Relaxed structures: P4/nmm ZrSiS(001) on R-3m CaCN2(01-12)

3 cells of ZrSiS(001) on 2 of CaCN2(01-12), with [100] along [2-1-10]; the film is strained by +3.5% and +1.2% in the plane and −1.4% along its normal. The learned potential PET-MAD placed the film on the substrate, for up to three pairs of terminations. DFT then relaxed up to 6 Å on each side of the interface, with the rest of the substrate held and the rest of the film rigid, and the same atoms of each slab alone.

The interface (14 C, 14 Ca, 28 N, 12 S, 12 Si and 12 Zr atoms), relaxed in r2SCAN+rVV10:
92
Lattice="3.6669 0 0 0 10.7578 0 0 0 48" pbc="T T F"
N 1.835 1.681 6.718
N 1.835 7.06 6.718
C 1.836 0.521 7.082
C 1.836 5.9 7.082
Ca 0.003 3.148 7.16
Ca 0.003 8.527 7.16
N 1.837 4.724 7.473
N 1.837 10.103 7.473
N 0 2.965 9.56
N 0 8.344 9.56
C 0 1.831 10.021
Ca 1.835 4.524 9.979
C 0 7.21 10.021
Ca 1.835 9.903 9.979
N 0.001 0.696 10.482
N 0.001 6.075 10.482
N 1.833 4.2 12.44
N 1.833 9.578 12.44
Ca 0 0.379 12.924
C 1.833 3.069 12.924
Ca 0 5.758 12.924
C 1.833 8.448 12.924
N 1.833 1.938 13.409
N 1.833 7.317 13.409
N 0 0.071 15.359
N 0 5.449 15.359
Ca 1.833 1.629 15.844
C 0 4.319 15.844
Ca 1.833 7.008 15.844
C 0 9.697 15.844
N 0 3.188 16.328
N 0 8.567 16.328
N 1.833 1.321 18.279
N 1.833 6.699 18.279
C 1.833 0.19 18.763
Ca 0 2.879 18.763
C 1.833 5.568 18.763
Ca 0 8.258 18.763
N 1.833 4.438 19.247
N 1.833 9.817 19.247
N 3.666 2.583 21.226
N 3.666 7.954 21.169
C 3.666 1.422 21.628
Ca 1.833 4.126 21.711
C 3.666 6.833 21.661
Ca 1.832 9.507 21.652
N 3.666 0.265 22.03
N 3.666 5.713 22.166
N 1.832 9.191 24.106
N 1.832 4.048 24.24
C 1.832 2.811 24.328
N 1.832 1.599 24.382
Ca 3.665 0.126 24.473
Ca 3.665 5.584 24.577
C 1.831 8.169 24.774
N 1.831 7.135 25.456
S 3.665 9.18 27.139
S 3.664 1.842 27.187
S 3.664 5.33 27.291
Zr 1.831 7.251 27.901
Zr 1.831 0.091 28.143
Zr 1.831 3.61 28.134
Si 1.831 5.462 30.226
Si 3.664 7.242 30.176
Si 1.831 9.01 30.219
Si 3.664 0.057 30.268
Si 1.831 1.855 30.275
Si 3.664 3.646 30.267
Zr 3.664 1.854 32.418
Zr 3.664 5.44 32.418
Zr 3.664 9.026 32.418
S 1.831 0.061 33.271
S 1.831 3.647 33.271
S 1.831 7.233 33.271
S 3.664 1.854 35.23
S 3.664 5.44 35.23
S 3.664 9.026 35.23
Zr 1.83 0.061 36.083
Zr 1.83 3.647 36.083
Zr 1.83 7.233 36.083
Si 3.663 0.062 38.222
Si 1.83 1.853 38.23
Si 3.663 3.648 38.222
Si 1.83 5.439 38.23
Si 3.663 7.234 38.222
Si 1.83 9.025 38.23
Zr 0 1.856 40.37
Zr 0 5.441 40.37
Zr 0 9.027 40.37
S 1.833 0.063 41.281
S 1.833 3.649 41.281
S 1.833 7.235 41.281

The strained slab of P4/nmm ZrSiS(001) alone (12 S, 12 Si and 12 Zr atoms), relaxed in r2SCAN+rVV10:
36
Lattice="3.6669 0 0 0 10.7578 0 0 0 28" pbc="T T F"
S 3.663 1.827 6.912
S 3.663 5.413 6.912
S 3.662 8.999 6.912
Zr 1.829 0.034 7.841
Zr 1.829 3.62 7.841
Zr 1.829 7.206 7.841
Si 3.663 0.034 9.996
Si 1.829 1.827 9.997
Si 3.663 3.619 9.996
Si 1.829 5.413 9.997
Si 3.663 7.205 9.996
Si 1.829 8.999 9.997
Zr 3.663 1.826 12.173
Zr 3.663 5.412 12.173
Zr 3.663 8.998 12.173
S 1.829 0.033 13.027
S 1.829 3.619 13.027
S 1.829 7.205 13.027
S 3.662 1.826 14.985
S 3.662 5.412 14.985
S 3.662 8.998 14.985
Zr 1.829 0.033 15.838
Zr 1.829 3.619 15.838
Zr 1.829 7.205 15.838
Si 3.662 0.034 17.977
Si 1.829 1.825 17.985
Si 3.662 3.62 17.977
Si 1.829 5.411 17.985
Si 3.662 7.206 17.977
Si 1.829 8.997 17.985
Zr 3.666 1.828 20.125
Zr 3.666 5.413 20.125
Zr 3.666 8.999 20.125
S 1.832 0.035 21.037
S 1.832 3.621 21.037
S 1.832 7.207 21.037
